Relaxed structures from a DFT study of interstitial Cl in Al7BN8 (Cm)

They can include metastable forms and reference structures, such as a clean host or a free molecule. Learned potentials proposed many of the starting structures, and made any amorphous part.

A periodic cell (Al42B6ClN48, charge +3, net moment 2 μB), relaxed in HSE06:
97
Lattice="9.7657 0 0.0055 4.8829 -9.1373 0.0027 -0.0177 0 -10.5579" pbc="T T T"
Al 9.877 -3.081 -10.551
N 3.092 -0.014 -10.555
Al 7.233 -4.619 -10.053
Al 2.56 -4.529 -9.88
Al 7.302 -1.539 -9.765
Al 7.32 -7.687 -9.667
N 5.436 -4.559 -9.718
N 10.463 -4.621 -9.711
Al 2.43 -1.502 -9.704
N 5.438 -1.545 -9.695
N 5.442 -7.66 -9.637
N 10.328 -7.6 -9.624
Al 12.202 -7.575 -9.648
N 10.314 -1.53 -9.644
Cl 8.165 -4.764 -8.033
Al 4.83 -4.552 -7.961
N 2.96 -4.343 -8.05
Al 4.82 -1.414 -7.968
Al 9.763 -7.651 -7.875
Al 4.909 -7.63 -7.875
Al 10.732 -4.651 -7.892
N 7.805 -1.599 -7.904
Al 9.81 -1.577 -7.872
N 7.851 -7.822 -7.802
N 2.957 -1.3 -7.844
N 12.765 -7.523 -7.742
B 6.995 -2.578 -7.171
N 5.585 -2.942 -7.119
B 2.41 -0.024 -7.055
N 5.454 -6.055 -7.043
N 10.424 -3.07 -6.969
Al 2.529 -2.876 -6.999
N 0.759 -0.02 -7.032
N 5.494 -0.01 -7.016
Al 7.315 -0.007 -6.97
Al 7.232 -6.381 -6.871
N 10.665 -6.246 -6.938
B 12.127 -6.548 -6.757
N 7.75 -3.178 -6.05
N 12.736 -6.199 -5.405
N 2.955 -0.031 -5.435
Al 4.856 -6.128 -5.295
N 3.109 -3.073 -5.273
Al 4.965 -3.063 -5.26
N 7.988 -0.061 -5.26
Al 0.116 -0.029 -5.27
Al 4.845 -0.026 -5.299
N 7.98 -6.136 -5.239
Al 9.861 -6.14 -5.227
Al 9.984 -3.081 -5.197
N 7.995 -3.079 -4.807
N 10.361 -7.689 -4.358
N 5.486 -7.612 -4.385
Al 2.508 -4.592 -4.377
N 5.474 -4.618 -4.391
Al 2.506 -1.554 -4.366
N 5.491 -1.529 -4.378
Al 7.365 -7.672 -4.343
Al 12.237 -7.706 -4.316
N 10.406 -4.623 -4.345
N 10.402 -1.539 -4.34
Al 7.305 -4.813 -4.164
Al 7.318 -1.347 -4.159
Al 4.951 -7.653 -2.593
Al 9.827 -7.635 -2.579
Al 4.928 -4.584 -2.585
Al 9.86 -4.617 -2.56
N 3.032 -4.474 -2.553
N 3.029 -1.659 -2.556
Al 4.929 -1.55 -2.586
Al 9.855 -1.515 -2.561
N 12.801 -7.779 -2.519
N 7.912 -7.524 -2.541
N 7.933 -4.77 -2.441
N 7.935 -1.353 -2.436
N 5.708 -6.121 -1.768
N 5.562 -3.068 -1.768
N 10.581 -3.061 -1.76
B 2.449 -3.02 -1.775
Al 7.396 -3.04 -1.755
N 5.702 -0.022 -1.752
B 12.219 -9.129 -1.684
B 7.351 -6.182 -1.733
N 10.427 -6.134 -1.723
Al 12.258 -6.13 -1.731
N 0.657 -0.008 -1.714
Al 2.488 -0.021 -1.717
N 2.985 -2.987 -0.266
N 7.857 -6.194 -0.204
N 12.718 -9.115 -0.121
Al 4.857 -3.023 -0.075
Al 9.86 -9.126 -0.016
Al 4.978 -6.152 -0.028
Al 9.77 -6.109 -0.01
N 12.898 -6.127 -0.008
N 8.004 -3.06 -0.017
Al 9.734 -0.018 -0.007

A periodic cell (Al42B6ClN48, charge +2, net moment 1 μB), relaxed in HSE06:
97
Lattice="9.7657 0 0.0055 4.8829 -9.1373 0.0027 -0.0177 0 -10.5579" pbc="T T T"
N 3.092 -0.011 -10.55
Al 7.231 -4.619 -10.065
Al 2.561 -4.524 -9.881
Al 7.323 -7.676 -9.667
N 5.433 -4.558 -9.722
N 10.47 -4.616 -9.718
Al 7.308 -1.557 -9.727
Al 2.422 -1.497 -9.696
N 5.441 -1.539 -9.696
N 5.443 -7.657 -9.632
N 10.325 -7.594 -9.624
Al 12.201 -7.578 -9.64
N 10.303 -1.535 -9.63
Cl 8.196 -4.787 -8.079
N 2.948 -4.33 -8.056
Al 4.817 -4.539 -7.96
Al 4.81 -1.404 -7.972
Al 4.916 -7.626 -7.865
Al 9.759 -7.644 -7.87
Al 10.739 -4.647 -7.89
N 7.843 -7.809 -7.796
N 7.799 -1.645 -7.841
Al 9.791 -1.592 -7.848
N 2.948 -1.287 -7.844
N 12.769 -7.529 -7.739
N 5.517 -2.931 -7.162
B 6.964 -2.627 -7.092
B 2.411 -0.013 -7.058
N 5.455 -6.044 -7.042
N 10.423 -3.076 -6.955
Al 2.528 -2.868 -6.986
N 0.754 -0.021 -7.03
N 5.495 -0.003 -7.018
Al 7.321 -0.025 -6.962
Al 7.244 -6.335 -6.864
N 10.677 -6.246 -6.938
B 12.131 -6.562 -6.748
N 7.432 -3.438 -5.978
N 12.744 -6.199 -5.405
N 2.962 -0.029 -5.429
Al 4.867 -6.123 -5.287
N 3.126 -3.067 -5.27
Al 4.991 -3.071 -5.279
Al 0.123 -0.027 -5.264
Al 4.853 -0.028 -5.295
N 7.999 -0.029 -5.259
N 8.007 -6.152 -5.235
Al 9.874 -6.135 -5.221
Al 9.922 -3.073 -5.186
N 8.052 -3.006 -4.83
N 10.374 -7.688 -4.355
N 5.493 -7.612 -4.379
Al 2.518 -4.581 -4.378
N 5.463 -4.623 -4.377
Al 2.514 -1.556 -4.367
N 5.51 -1.528 -4.389
Al 7.372 -7.656 -4.345
Al 12.245 -7.705 -4.307
Al 7.349 -4.698 -4.292
N 10.426 -4.618 -4.346
N 10.42 -1.532 -4.331
Al 7.367 -1.384 -4.208
Al 4.958 -7.652 -2.59
Al 9.83 -7.634 -2.582
Al 4.947 -4.588 -2.589
Al 9.846 -4.618 -2.576
N 3.041 -1.661 -2.553
Al 4.95 -1.549 -2.602
Al 9.855 -1.509 -2.562
N 12.807 -7.774 -2.507
N 7.918 -7.533 -2.541
N 7.917 -4.783 -2.484
N 3.043 -4.472 -2.547
N 7.934 -1.341 -2.442
B 7.359 -6.169 -1.759
N 5.705 -6.126 -1.763
N 5.566 -3.064 -1.768
N 10.579 -3.058 -1.763
B 2.46 -3.015 -1.775
Al 7.402 -3.047 -1.782
N 5.704 -0.018 -1.752
N 10.429 -6.13 -1.726
Al 12.262 -6.122 -1.731
N 0.661 -0.007 -1.702
Al 2.494 -0.022 -1.717
B 7.342 -0.004 -1.691
N 2.985 -2.979 -0.265
N 7.859 -6.189 -0.222
N 12.718 -9.125 -0.101
Al 4.862 -3.017 -0.078
Al 9.864 -9.125 -0.018
Al 4.977 -6.151 -0.029
Al 9.769 -6.103 -0.015
N 12.897 -6.128 -0.002
N 8.002 -3.06 -0.029
Al 9.89 -3.081 0.001
Al 9.732 -0.019 0.003

A periodic cell (Al42B6ClN48, charge +1), relaxed in HSE06:
97
Lattice="9.7657 0 0.0055 4.8829 -9.1373 0.0027 -0.0177 0 -10.5579" pbc="T T T"
N 3.088 -0.01 -10.555
Al 7.237 -4.616 -10.038
Al 2.554 -4.532 -9.88
Al 7.323 -7.678 -9.668
N 5.432 -4.576 -9.744
N 10.458 -4.618 -9.715
Al 7.313 -1.559 -9.721
Al 2.419 -1.499 -9.698
N 5.445 -1.524 -9.722
N 5.443 -7.667 -9.632
N 10.327 -7.594 -9.623
Al 12.203 -7.586 -9.639
N 10.305 -1.536 -9.636
N 2.937 -4.366 -8.058
Cl 8.166 -4.713 -8.008
Al 4.811 -4.548 -7.981
Al 4.802 -1.404 -7.996
Al 4.911 -7.636 -7.863
Al 9.766 -7.649 -7.866
Al 10.742 -4.645 -7.887
N 7.813 -1.645 -7.858
N 2.942 -1.288 -7.855
N 7.851 -7.802 -7.807
Al 9.792 -1.603 -7.849
N 12.766 -7.544 -7.741
N 5.453 -2.95 -7.282
B 6.923 -2.602 -7.065
B 2.407 -0.019 -7.053
N 5.454 -6.055 -7.047
N 10.454 -3.073 -6.957
Al 2.573 -2.883 -6.98
Al 7.329 -0.054 -6.957
N 0.76 -0.025 -7.031
N 5.5 -0.013 -7.023
Al 7.243 -6.34 -6.876
N 10.672 -6.248 -6.941
B 12.134 -6.563 -6.752
N 7.101 -3.149 -5.8
N 12.748 -6.216 -5.409
N 2.968 -0.016 -5.444
Al 4.866 -6.135 -5.285
N 3.202 -3.071 -5.279
Al 5.165 -3.081 -5.333
Al 0.132 -0.051 -5.26
N 8.005 -0.057 -5.252
Al 4.859 -0.035 -5.294
N 7.996 -6.117 -5.247
Al 9.876 -6.117 -5.222
Al 9.918 -3.08 -5.193
N 8.123 -3.038 -4.782
N 10.366 -7.678 -4.364
N 5.499 -7.628 -4.387
Al 7.377 -7.643 -4.353
Al 2.566 -4.566 -4.386
Al 2.56 -1.574 -4.379
Al 12.242 -7.726 -4.314
N 5.432 -4.67 -4.339
Al 7.326 -4.662 -4.29
N 10.47 -4.621 -4.346
N 5.482 -1.497 -4.348
N 10.465 -1.541 -4.335
Al 7.359 -1.445 -4.226
Al 4.96 -7.654 -2.6
Al 9.831 -7.633 -2.589
Al 4.94 -4.591 -2.577
Al 9.848 -4.619 -2.591
Al 4.946 -1.548 -2.591
Al 9.855 -1.513 -2.582
N 12.81 -7.764 -2.515
N 7.919 -7.534 -2.544
N 7.915 -4.794 -2.477
N 3.037 -4.459 -2.525
N 3.04 -1.664 -2.543
N 7.93 -1.325 -2.439
B 7.354 -6.16 -1.759
N 5.708 -6.137 -1.757
N 5.57 -3.066 -1.764
N 10.572 -3.062 -1.763
B 2.458 -3.029 -1.778
Al 7.407 -3.044 -1.789
N 5.706 -0.007 -1.75
N 10.424 -6.13 -1.725
Al 12.256 -6.122 -1.735
N 0.658 -0.011 -1.708
Al 2.491 -0.027 -1.726
B 7.343 -0.009 -1.693
N 2.985 -2.985 -0.254
N 7.862 -6.186 -0.202
N 12.721 -9.124 -0.102
Al 4.866 -3.018 -0.075
Al 9.863 -9.117 -0.027
Al 4.976 -6.163 -0.033
Al 9.768 -6.104 -0.013
N 12.892 -6.135 -0.005
N 8 -3.063 -0.031
Al 9.886 -3.082 -0.001
Al 9.731 -0.026 -0.003

A periodic cell (Al42B6ClN48, net moment 1 μB), relaxed in HSE06:
97
Lattice="9.7657 0 0.0055 4.8829 -9.1373 0.0027 -0.0177 0 -10.5579" pbc="T T T"
Al 5.004 -6.11 -10.55
N 12.877 -6.064 -10.517
Al 4.818 -3.073 -10.543
N 8.02 -3.056 -10.544
N 3.107 -0.017 -10.543
Al 4.985 -0.022 -10.531
Al 2.487 -4.424 -9.881
Al 7.337 -7.664 -9.651
N 5.59 -4.585 -9.72
Al 7.437 -4.574 -9.685
N 5.44 -7.658 -9.63
N 10.349 -7.611 -9.613
Al 12.226 -7.596 -9.62
N 10.391 -4.593 -9.642
N 5.472 -1.566 -9.639
Al 7.35 -1.589 -9.634
Al 2.504 -1.532 -9.644
N 10.38 -1.52 -9.64
N 3.493 -3.296 -8.589
Al 5.155 -4.443 -7.957
Al 9.746 -7.729 -7.852
Al 4.851 -1.583 -7.877
Al 9.834 -1.538 -7.868
N 7.85 -7.678 -7.801
Al 4.911 -7.608 -7.843
Al 9.858 -4.614 -7.845
N 7.936 -4.471 -7.799
N 7.934 -1.725 -7.79
N 2.953 -1.109 -7.754
N 12.728 -7.676 -7.716
Cl 2.904 -5.094 -7.642
Al 2.491 -2.757 -7.054
N 5.644 -9.11 -7.001
B 7.291 -9.032 -7.008
Al 7.345 -6.077 -6.97
N 5.487 -6.045 -7.022
N 10.445 -3.068 -7.018
N 5.791 -3.02 -6.983
B 7.372 -3.049 -6.977
N 5.492 -0.083 -6.988
N 10.505 -6.275 -6.928
Al 7.323 -0.17 -6.941
B 12.04 -6.602 -6.746
N 7.823 -9.115 -5.391
N 7.878 -3.088 -5.386
N 12.68 -6.283 -5.32
Al 4.848 -6.139 -5.284
N 3.119 -3.073 -5.343
Al 5.005 -3.077 -5.272
Al 9.766 -3.083 -5.291
Al 0.083 -0.026 -5.258
Al 4.836 -0.046 -5.271
Al 9.814 -6.166 -5.194
N 7.955 -6.119 -5.236
N 7.972 -0.077 -5.22
N 5.456 -7.621 -4.35
Al 2.466 -4.589 -4.428
N 5.457 -4.63 -4.373
Al 7.345 -4.626 -4.356
N 10.358 -4.594 -4.382
Al 2.474 -1.561 -4.418
N 10.361 -1.578 -4.38
N 5.475 -1.543 -4.354
Al 12.209 -7.775 -4.262
N 10.332 -7.706 -4.31
Al 7.335 -7.607 -4.341
Al 7.354 -1.559 -4.337
Al 4.942 -7.656 -2.567
Al 4.934 -4.579 -2.589
Al 9.826 -4.605 -2.594
N 3.019 -4.482 -2.607
N 3.016 -1.641 -2.613
Al 4.937 -1.565 -2.579
Al 9.813 -1.529 -2.599
N 12.789 -7.798 -2.459
Al 9.806 -7.637 -2.541
N 7.894 -7.499 -2.505
N 7.905 -4.727 -2.52
N 7.9 -1.419 -2.501
N 10.558 -3.06 -1.793
B 2.439 -3.003 -1.842
N 5.698 -6.12 -1.747
B 7.336 -6.124 -1.726
N 10.426 -6.111 -1.715
Al 12.266 -6.109 -1.716
N 5.528 -3.073 -1.718
Al 7.364 -3.075 -1.696
N 0.646 -0.032 -1.718
Al 2.486 -0.03 -1.713
N 5.694 -0.031 -1.72
B 7.325 -0.032 -1.688
N 2.946 -2.983 -0.406
N 7.887 -6.132 -0.143
N 7.849 -0.02 -0.097
Al 9.78 -6.117 0.005
Al 9.902 -3.043 -0.01
Al 9.753 -0.028 0.006

A periodic cell (Al42B6ClN48, charge -1), relaxed in HSE06:
97
Lattice="9.7657 0 0.0055 4.8829 -9.1373 0.0027 -0.0177 0 -10.5579" pbc="T T T"
Al 5.012 -6.107 -10.543
Al 9.771 -6.11 -10.548
N 12.884 -6.062 -10.511
Al 4.777 -3.051 -10.482
N 8.043 -3.061 -10.542
N 3.12 -0.047 -10.527
Al 4.999 -0.02 -10.532
Al 9.762 -0.038 -10.546
Al 2.525 -4.402 -9.847
N 5.599 -4.586 -9.718
Al 7.437 -4.571 -9.672
N 5.531 -1.532 -9.655
N 5.449 -7.66 -9.628
Al 7.345 -7.684 -9.642
N 10.353 -7.606 -9.613
Al 12.232 -7.599 -9.621
N 10.409 -4.595 -9.639
Al 2.568 -1.605 -9.594
Al 7.379 -1.584 -9.637
N 10.408 -1.528 -9.635
N 3.557 -3.178 -8.681
Al 5.056 -4.403 -7.983
Al 4.805 -1.613 -7.927
Al 9.859 -1.534 -7.863
N 7.84 -7.661 -7.792
Al 9.735 -7.741 -7.849
Al 4.903 -7.597 -7.842
Al 9.865 -4.616 -7.845
N 7.95 -4.466 -7.795
N 7.952 -1.729 -7.788
N 12.726 -7.699 -7.728
N 2.922 -1.069 -7.709
Cl 2.862 -5.128 -7.612
Al 2.525 -2.775 -7.1
N 5.627 -9.089 -6.986
B 7.274 -9.017 -6.981
Al 7.323 -6.056 -6.974
N 5.463 -6.021 -7.029
B 7.372 -3.054 -6.991
N 10.462 -3.071 -7.02
N 5.795 -3.025 -6.994
Al 7.31 -0.181 -6.95
N 5.477 -0.105 -6.998
N 10.476 -6.286 -6.927
B 12.036 -6.588 -6.762
N 7.817 -9.098 -5.365
N 3.121 -3.077 -5.357
N 7.88 -3.088 -5.382
N 12.677 -6.289 -5.305
Al 4.841 -6.13 -5.284
Al 5.007 -3.075 -5.285
Al 9.77 -3.083 -5.301
Al 4.829 -0.053 -5.279
Al 0.068 -0.019 -5.253
Al 9.798 -6.172 -5.201
N 7.938 -6.114 -5.231
N 7.958 -0.077 -5.22
Al 2.464 -4.596 -4.443
N 5.455 -4.623 -4.366
Al 7.339 -4.621 -4.351
N 10.352 -4.6 -4.391
Al 2.474 -1.562 -4.435
N 10.358 -1.575 -4.386
N 5.474 -1.546 -4.351
Al 12.201 -7.773 -4.26
N 10.323 -7.709 -4.312
N 5.447 -7.616 -4.343
Al 7.327 -7.601 -4.326
Al 7.351 -1.562 -4.336
Al 4.941 -7.656 -2.56
Al 4.931 -4.571 -2.577
Al 9.819 -4.61 -2.601
N 3.016 -4.496 -2.63
N 3.014 -1.646 -2.632
Al 4.936 -1.573 -2.572
Al 9.811 -1.533 -2.604
N 12.788 -7.798 -2.457
Al 9.805 -7.64 -2.54
N 7.893 -7.505 -2.491
N 7.9 -4.73 -2.515
N 7.9 -1.422 -2.501
B 2.43 -3.026 -1.867
N 10.546 -3.066 -1.815
N 5.697 -6.121 -1.743
B 7.337 -6.129 -1.714
N 10.425 -6.112 -1.717
Al 12.267 -6.102 -1.708
N 5.52 -3.072 -1.691
Al 7.357 -3.076 -1.68
Al 2.494 -0.053 -1.699
N 0.653 -0.038 -1.721
N 5.699 -0.028 -1.725
B 7.334 -0.027 -1.686
N 2.923 -3.005 -0.458
N 7.892 -6.138 -0.135
N 7.877 -0.014 -0.105
Al 9.933 -3.047 -0.012

A periodic cell (Al42B6ClN48, charge +5), relaxed in HSE06:
97
Lattice="9.7657 0 0.0055 4.8829 -9.1373 0.0027 -0.0177 0 -10.5579" pbc="T T T"
Al 10.444 -6.097 -10.488
N 12.636 -6.123 -10.513
N 7.95 -3.096 -10.514
Al 9.838 -3.101 -10.514
N 7.957 -6.014 -10.19
Cl 5.682 -7.606 -9.699
Al 12.271 -7.761 -9.639
N 10.215 -7.671 -9.56
N 10.366 -4.582 -9.553
N 5.349 -4.549 -9.609
N 5.505 -1.592 -9.618
Al 2.427 -1.504 -9.647
Al 7.368 -1.54 -9.623
N 10.305 -1.514 -9.638
Al 2.475 -4.516 -9.524
Al 8.25 -7.977 -9.328
Al 7.119 -4.118 -9.273
N 12.878 -7.947 -7.995
Al 4.858 -4.619 -7.768
Al 9.773 -4.525 -7.801
N 7.884 -1.806 -7.792
Al 4.941 -1.538 -7.841
Al 9.797 -1.542 -7.835
N 3.024 -1.363 -7.813
N 2.97 -4.669 -7.689
N 7.881 -4.476 -7.678
N 8.049 -7.764 -7.587
Al 4.825 -7.708 -7.576
Al 10.057 -7.608 -7.62
N 5.488 -6.141 -6.988
N 5.674 -3.09 -7.024
N 10.397 -3.031 -6.974
Al 7.381 -0.187 -6.972
N 0.86 -0.043 -6.981
Al 7.339 -6.131 -6.941
N 10.611 -5.989 -6.918
B 7.316 -3.061 -6.923
Al 2.452 -2.949 -6.932
B 2.471 -0.053 -6.908
N 5.561 -0.078 -6.936
B 12.075 -5.681 -6.729
N 12.695 -6.029 -5.39
N 7.824 -3.034 -5.397
N 2.955 -0.054 -5.373
Al 4.84 -6.077 -5.254
Al 4.969 -3.037 -5.269
Al 9.721 -3.046 -5.265
N 8.008 -0.024 -5.261
N 7.957 -6.095 -5.229
Al 9.809 -6.075 -5.182
N 3.101 -3.037 -5.234
Al 0.107 -0.053 -5.228
Al 4.848 -0.043 -5.246
Al 12.204 -7.666 -4.43
N 5.44 -7.599 -4.389
Al 7.313 -7.626 -4.446
N 10.331 -7.643 -4.377
N 5.451 -4.581 -4.384
Al 7.313 -4.573 -4.442
Al 7.34 -1.498 -4.359
Al 2.433 -4.483 -4.324
N 10.328 -4.536 -4.322
Al 2.458 -1.576 -4.331
N 10.357 -1.581 -4.344
N 5.467 -1.525 -4.345
Al 4.882 -4.494 -2.656
N 12.747 -7.774 -2.564
Al 4.875 -7.684 -2.645
Al 9.789 -7.628 -2.618
N 7.832 -7.489 -2.597
N 7.832 -4.714 -2.589
Al 9.783 -4.583 -2.572
Al 4.897 -1.57 -2.604
Al 9.809 -1.566 -2.61
N 2.989 -4.445 -2.489
N 2.983 -1.691 -2.487
N 7.889 -1.421 -2.52
B 7.188 -6.097 -2.155
N 5.61 -6.086 -1.831
Al 12.208 -6.128 -1.834
N 0.626 -0.023 -1.761
N 5.681 -0.02 -1.815
B 7.293 -0.047 -1.825
N 10.349 -6.121 -1.712
B 2.398 -3.052 -1.704
N 5.487 -3.062 -1.697
N 10.534 -3.074 -1.701
Al 7.316 -3.047 -1.7
Al 2.458 -0.029 -1.724
N 7.715 -6.075 -0.704
Al 4.761 -5.854 -0.169
Al 9.608 -0.261 -0.175
N 7.775 -0.05 -0.221
N 2.929 -3.057 -0.092
Al 5.12 -0.134 -0.084
Al 4.803 -3.003 -0.008
N 3.208 -0.063 -0.03

A periodic cell (Al42B6ClN48, charge +4, net moment 1 μB), relaxed in DD-RSH-CAM:
97
Lattice="9.7657 0 0.0055 4.8829 -9.1373 0.0027 -0.0177 0 -10.5579" pbc="T T T"
Al 7.242 -4.62 -10.052
Al 2.564 -4.528 -9.891
Al 7.307 -1.538 -9.771
Al 7.324 -7.689 -9.667
N 5.447 -4.559 -9.722
N 10.47 -4.624 -9.723
Al 2.434 -1.499 -9.716
N 5.445 -1.547 -9.685
N 10.32 -1.527 -9.657
N 5.447 -7.659 -9.638
N 10.334 -7.599 -9.625
Al 12.205 -7.572 -9.65
N 2.979 -4.343 -8.065
Cl 8.166 -4.771 -8.035
Al 4.843 -4.566 -7.973
Al 4.827 -1.406 -7.965
Al 9.77 -7.655 -7.878
Al 4.91 -7.627 -7.88
Al 10.747 -4.661 -7.915
N 7.819 -1.596 -7.896
Al 9.831 -1.563 -7.891
N 7.855 -7.828 -7.798
N 2.968 -1.299 -7.849
N 12.768 -7.523 -7.735
B 6.995 -2.538 -7.202
N 5.618 -2.943 -7.091
B 2.414 -0.025 -7.063
Al 12.197 -9.133 -6.961
N 5.457 -6.058 -7.04
N 10.438 -3.069 -7.013
Al 2.551 -2.883 -7.042
N 0.758 -0.02 -7.033
N 5.497 -0.011 -7.01
Al 7.233 -6.384 -6.878
N 10.67 -6.242 -6.939
B 12.124 -6.557 -6.753
N 7.724 -3.172 -6.007
N 12.737 -6.199 -5.405
N 2.955 -0.042 -5.432
Al 4.852 -6.138 -5.303
N 3.056 -3.077 -5.278
Al 0.105 -0.028 -5.274
Al 4.838 -0.017 -5.3
N 7.977 -0.05 -5.252
N 7.975 -6.153 -5.239
Al 9.856 -6.145 -5.232
Al 4.932 -3.06 -5.238
Al 10.236 -3.095 -5.239
N 7.845 -3.031 -4.865
Al 7.36 -7.698 -4.35
N 10.362 -7.687 -4.358
N 5.484 -7.615 -4.386
Al 2.524 -4.623 -4.359
N 5.463 -4.618 -4.383
Al 2.513 -1.537 -4.351
N 5.459 -1.525 -4.364
Al 12.236 -7.684 -4.314
N 10.405 -4.63 -4.349
N 10.381 -1.552 -4.35
Al 7.259 -4.936 -4.105
Al 7.257 -1.249 -4.106
Al 4.949 -7.656 -2.592
Al 9.827 -7.633 -2.579
Al 4.917 -4.58 -2.567
Al 9.863 -4.612 -2.559
N 3.032 -4.487 -2.551
N 3.017 -1.655 -2.551
Al 4.909 -1.551 -2.563
Al 9.848 -1.518 -2.56
N 12.797 -7.78 -2.52
N 7.909 -7.521 -2.546
N 7.942 -4.748 -2.443
N 7.933 -1.36 -2.429
N 5.712 -6.121 -1.771
N 5.556 -3.065 -1.764
N 10.581 -3.057 -1.762
B 2.442 -3.013 -1.766
B 12.218 -9.124 -1.671
B 7.348 -6.202 -1.718
N 10.425 -6.133 -1.73
Al 12.252 -6.137 -1.722
Al 7.387 -3.038 -1.744
N 0.652 -0.01 -1.72
Al 2.478 -0.015 -1.712
N 5.7 -0.021 -1.749
N 2.989 -2.986 -0.27
N 7.858 -6.195 -0.208
N 12.719 -9.114 -0.12
Al 4.862 -3.023 -0.068
Al 9.861 -9.126 -0.009
Al 4.981 -6.152 -0.026
Al 9.774 -6.114 -0.017
N 12.904 -6.127 -0.009
N 8.008 -3.059 -0.014
Al 9.896 -3.082 0.005
N 3.113 -0.011 -0.001
Al 9.736 -0.012 -0.011

A periodic cell (Al42B6ClN48, charge +3, net moment 2 μB), relaxed in DD-RSH-CAM:
97
Lattice="9.7657 0 0.0055 4.8829 -9.1373 0.0027 -0.0177 0 -10.5579" pbc="T T T"
Al 9.874 -3.081 -10.551
N 3.089 -0.009 -10.555
Al 7.232 -4.621 -10.051
Al 2.556 -4.529 -9.879
Al 7.297 -1.543 -9.764
Al 7.318 -7.684 -9.667
Al 12.201 -7.575 -9.651
N 5.436 -4.557 -9.719
N 10.462 -4.62 -9.713
Al 2.431 -1.498 -9.705
N 5.434 -1.544 -9.692
N 5.439 -7.659 -9.636
N 10.329 -7.601 -9.625
N 10.315 -1.532 -9.642
N 2.957 -4.329 -8.055
Cl 8.15 -4.777 -8.043
Al 4.825 -4.546 -7.965
Al 4.819 -1.411 -7.964
Al 9.768 -7.654 -7.874
Al 4.909 -7.623 -7.873
Al 10.737 -4.648 -7.895
N 7.797 -1.598 -7.906
Al 9.812 -1.579 -7.87
N 7.853 -7.819 -7.801
N 2.958 -1.297 -7.843
N 12.766 -7.528 -7.738
B 6.986 -2.566 -7.175
N 5.584 -2.936 -7.12
B 2.413 -0.022 -7.058
N 5.454 -6.049 -7.041
N 10.432 -3.069 -6.967
Al 2.533 -2.872 -6.997
N 0.757 -0.018 -7.033
N 5.494 -0.008 -7.011
Al 7.314 -0.01 -6.968
Al 7.232 -6.377 -6.874
N 10.672 -6.244 -6.939
B 12.125 -6.564 -6.749
N 7.741 -3.16 -6.051
N 12.737 -6.208 -5.404
N 2.958 -0.032 -5.429
Al 4.857 -6.131 -5.295
N 3.108 -3.075 -5.271
Al 4.963 -3.059 -5.257
N 7.987 -0.063 -5.257
Al 0.117 -0.031 -5.27
Al 4.845 -0.028 -5.295
N 7.982 -6.137 -5.242
Al 9.864 -6.139 -5.226
Al 9.992 -3.082 -5.195
N 8.001 -3.087 -4.826
N 10.364 -7.689 -4.359
N 5.486 -7.615 -4.384
Al 2.511 -4.597 -4.375
N 5.475 -4.617 -4.394
Al 2.507 -1.555 -4.366
N 5.495 -1.529 -4.375
Al 7.364 -7.669 -4.347
Al 12.238 -7.71 -4.31
N 10.412 -4.624 -4.346
N 10.404 -1.54 -4.338
Al 7.308 -4.809 -4.172
Al 7.324 -1.36 -4.165
Al 4.951 -7.655 -2.593
Al 9.828 -7.634 -2.581
Al 4.933 -4.582 -2.587
Al 9.865 -4.62 -2.562
N 3.039 -4.481 -2.555
N 3.028 -1.658 -2.556
Al 4.929 -1.549 -2.584
Al 9.856 -1.513 -2.561
N 12.799 -7.779 -2.515
N 7.912 -7.527 -2.542
N 7.934 -4.767 -2.45
N 7.934 -1.363 -2.438
N 5.706 -6.122 -1.767
N 5.559 -3.066 -1.768
N 10.58 -3.059 -1.76
B 2.45 -3.018 -1.77
B 12.219 -9.135 -1.683
B 7.353 -6.182 -1.735
N 10.428 -6.136 -1.723
Al 12.257 -6.131 -1.729
Al 7.39 -3.045 -1.749
N 0.655 -0.008 -1.712
Al 2.485 -0.02 -1.715
N 5.699 -0.019 -1.749
N 2.984 -2.989 -0.264
N 7.858 -6.191 -0.208
N 12.719 -9.12 -0.119
Al 4.856 -3.021 -0.075
Al 9.857 -9.128 -0.013
Al 4.977 -6.149 -0.026
Al 9.773 -6.111 -0.013
N 12.899 -6.126 -0.007
N 8.002 -3.063 -0.016
Al 9.736 -0.018 -0.006
